Relaxed structures: Fm-3m Cu(100) on Cmc21 Bi2SiO5(100)

9 cells of Cu(100) on 2 of Bi2SiO5(100), with [01-1] along [01-1]; the film is strained by +2.1% and −0.8% in the plane and −0.7% along its normal. The learned potential PET-MAD placed the film on the substrate, for up to three pairs of terminations. DFT then relaxed up to 6 Å on each side of the interface, with the rest of the substrate held and the rest of the film rigid, and the same atoms of each slab alone.

The interface (Bi24Cu63O60Si12), relaxed in r2SCAN+rVV10:
159
Lattice="5.3101 5.467 0 -5.3101 5.467 0 0 0 48" pbc="T T F"
O -3.634 4.925 6.653
O 1.677 4.925 6.653
O -0.978 6.012 6.652
O 4.332 6.012 6.652
Bi -0.081 4.471 7.64
Bi -2.734 6.464 7.641
Bi 2.576 6.464 7.641
Bi -0.081 9.938 7.64
O 0.497 0.622 9.077
O -2.156 4.852 9.079
O 3.154 4.851 9.079
O 0.497 6.089 9.077
O -1.17 2.574 9.983
O 1.484 2.9 9.983
O -1.17 8.041 9.983
O 1.484 8.367 9.983
Si 0.269 1.761 10.195
Si -2.386 3.71 10.195
Si 2.924 3.71 10.195
Si 0.269 7.228 10.195
O 0.339 1.185 11.701
O -2.316 4.289 11.699
O 2.995 4.289 11.699
O 0.339 6.652 11.701
Bi 0.021 4.256 12.714
Bi -2.634 6.678 12.714
Bi 2.676 6.678 12.714
Bi 0.021 9.723 12.714
O 1.451 2.681 14.008
O -1.204 2.786 14.008
O -3.86 5.415 13.997
O 1.451 5.415 13.997
O -1.204 5.519 13.997
O 4.106 5.519 13.997
O 1.451 8.148 14.008
O -1.204 8.253 14.008
Bi 0.021 1.523 15.291
Bi -2.634 3.944 15.291
Bi 2.676 3.944 15.291
Bi 0.021 6.99 15.291
O 0.392 3.684 16.397
O -2.263 7.25 16.397
O 3.047 7.25 16.397
O 0.392 9.151 16.397
Si 0.284 4.488 17.786
O -1.133 5.337 17.786
O 4.177 5.337 17.786
O -3.788 5.597 17.786
O 1.522 5.597 17.786
Si -2.372 6.446 17.786
Si 2.939 6.446 17.786
Si 0.284 9.955 17.786
O 0.392 3.684 19.175
O -2.263 7.25 19.175
O 3.047 7.25 19.175
O 0.392 9.151 19.175
Bi 0.021 1.523 20.281
Bi -2.634 3.944 20.281
Bi 2.676 3.944 20.281
Bi 0.021 6.99 20.281
O 1.451 2.681 21.564
O -1.204 2.786 21.564
O -3.86 5.415 21.576
O 1.451 5.415 21.576
O -1.204 5.519 21.576
O 4.106 5.519 21.576
O 1.451 8.148 21.564
O -1.204 8.253 21.564
Bi 0.021 4.256 22.858
Bi -2.634 6.678 22.858
Bi 2.676 6.678 22.858
Bi 0.021 9.723 22.858
O -2.324 4.402 23.846
O 0.354 6.528 23.824
O 3.026 4.362 23.873
O 0.35 1.02 24.086
Si 2.972 3.669 25.327
Si -2.427 3.753 25.317
Si 0.278 7.183 25.295
O -1.145 7.988 25.43
O 1.518 8.28 25.419
Si 0.265 1.854 25.462
O -1.121 2.762 25.511
O 1.527 2.912 25.506
O -2.516 4.814 26.528
O 0.507 6.104 26.471
O 3.264 4.657 26.555
O 0.226 1.047 26.871
Bi 0.754 10.152 27.845
Bi 2.851 6.249 27.895
Bi -0.606 5.124 28.065
Bi -2.769 7.988 28.675
O -0.782 7.087 28.809
O 1.427 5.021 28.863
O 4.266 5.12 28.996
O -3.426 5.89 29.195
Cu -2.523 5.01 30.816
Cu 1.082 5.12 30.845
Cu -0.732 6.977 30.833
Cu 1.004 1.48 30.898
Cu -0.748 3.277 30.895
Cu 4.524 5.074 30.915
Cu 2.817 6.991 30.976
Cu 1.053 8.715 30.956
Cu 2.775 3.271 31.116
Cu -4.288 5.101 32.641
Cu -0.738 5.124 32.581
Cu 1.008 6.898 32.641
Cu -0.722 1.443 32.658
Cu -2.497 3.311 32.656
Cu 0.976 3.284 32.674
Cu 2.787 5.133 32.695
Cu -2.498 6.861 32.661
Cu -0.713 8.735 32.683
Cu 1.034 1.451 34.416
Cu -0.751 3.283 34.428
Cu 2.792 3.272 34.401
Cu -2.503 5.093 34.416
Cu 1.009 5.093 34.417
Cu 4.571 5.096 34.423
Cu -0.74 6.914 34.424
Cu 2.798 6.939 34.415
Cu 1.04 8.738 34.425
Cu -0.742 1.453 36.188
Cu -2.512 3.275 36.188
Cu 1.028 3.275 36.188
Cu -4.282 5.097 36.188
Cu -0.742 5.097 36.188
Cu 2.798 5.097 36.188
Cu -2.512 6.92 36.188
Cu 1.028 6.92 36.188
Cu -0.742 8.742 36.188
Cu 1.027 1.454 37.928
Cu -0.743 3.276 37.928
Cu 2.797 3.276 37.928
Cu -2.513 5.098 37.928
Cu 1.027 5.098 37.928
Cu 4.567 5.098 37.928
Cu -0.743 6.921 37.928
Cu 2.797 6.921 37.928
Cu 1.027 8.743 37.928
Cu -0.745 1.451 39.693
Cu -2.514 3.274 39.693
Cu 1.025 3.274 39.693
Cu -4.285 5.096 39.693
Cu -0.745 5.096 39.693
Cu 2.796 5.096 39.693
Cu -2.515 6.918 39.693
Cu 1.025 6.918 39.693
Cu -0.745 8.741 39.693
Cu 1.025 1.451 41.396
Cu -0.745 3.273 41.396
Cu 2.795 3.273 41.396
Cu -2.515 5.095 41.396
Cu 1.025 5.095 41.396
Cu 4.565 5.095 41.396
Cu -0.745 6.918 41.396
Cu 2.795 6.918 41.396
Cu 1.025 8.74 41.396

The strained slab of Fm-3m Cu(100) alone (Cu63), relaxed in r2SCAN+rVV10:
63
Lattice="5.3101 5.467 0 -5.3101 5.467 0 0 0 24" pbc="T T F"
Cu 1.071 1.412 6.731
Cu -0.698 3.236 6.731
Cu 2.839 3.235 6.731
Cu -2.469 5.057 6.731
Cu 1.071 5.059 6.731
Cu 4.61 5.057 6.731
Cu -0.7 6.881 6.731
Cu 2.842 6.881 6.731
Cu 1.071 8.703 6.731
Cu -0.699 1.413 8.445
Cu -2.468 3.236 8.445
Cu 1.071 3.236 8.446
Cu -4.239 5.057 8.445
Cu -0.699 5.058 8.445
Cu 2.841 5.058 8.446
Cu -2.469 6.88 8.445
Cu 1.071 6.881 8.445
Cu -0.7 8.703 8.445
Cu 1.071 1.413 10.216
Cu -0.699 3.236 10.216
Cu 2.841 3.236 10.216
Cu -2.469 5.058 10.216
Cu 1.071 5.058 10.216
Cu 4.611 5.058 10.216
Cu -0.699 6.881 10.216
Cu 2.841 6.881 10.216
Cu 1.071 8.703 10.216
Cu -0.699 1.414 12.001
Cu -2.469 3.236 12.001
Cu 1.071 3.236 12.001
Cu -4.239 5.058 12.001
Cu -0.699 5.058 12.001
Cu 2.841 5.058 12.001
Cu -2.469 6.881 12.001
Cu 1.071 6.88 12.001
Cu -0.699 8.703 12.001
Cu 1.07 1.415 13.74
Cu -0.7 3.237 13.74
Cu 2.841 3.237 13.74
Cu -2.47 5.059 13.74
Cu 1.07 5.059 13.74
Cu 4.611 5.059 13.74
Cu -0.7 6.882 13.74
Cu 2.841 6.881 13.74
Cu 1.07 8.704 13.74
Cu -0.701 1.412 15.505
Cu -2.471 3.234 15.505
Cu 1.069 3.234 15.505
Cu -4.241 5.057 15.505
Cu -0.701 5.057 15.505
Cu 2.839 5.057 15.505
Cu -2.471 6.879 15.505
Cu 1.069 6.879 15.505
Cu -0.701 8.701 15.505
Cu 1.068 1.411 17.209
Cu -0.702 3.234 17.209
Cu 2.838 3.234 17.209
Cu -2.472 5.056 17.209
Cu 1.068 5.056 17.209
Cu 4.608 5.056 17.209
Cu -0.702 6.878 17.209
Cu 2.838 6.878 17.209
Cu 1.068 8.701 17.209
